Relaxed crystal structures

CsTi2Po2O (P4/mmm), relaxed in r2SCAN:
{"group": "P4/mmm", "cell": {"a": 4.19, "c": 9.29}, "sites": [["Cs", "1a", 0, 0, 0], ["Ti", "2e", 0, 0.5, 0.5], ["Po", "2h", 0.5, 0.5, 0.2745], ["O", "1b", 0, 0, 0.5]]}

RaTi2OTe2 (P4/mmm), relaxed in r2SCAN:
{"group": "P4/mmm", "cell": {"a": 4.217, "c": 8.179}, "sites": [["Ra", "1a", 0, 0, 0], ["Ti", "2e", 0, 0.5, 0.5], ["Te", "2h", 0.5, 0.5, 0.2551], ["O", "1b", 0, 0, 0.5]]}
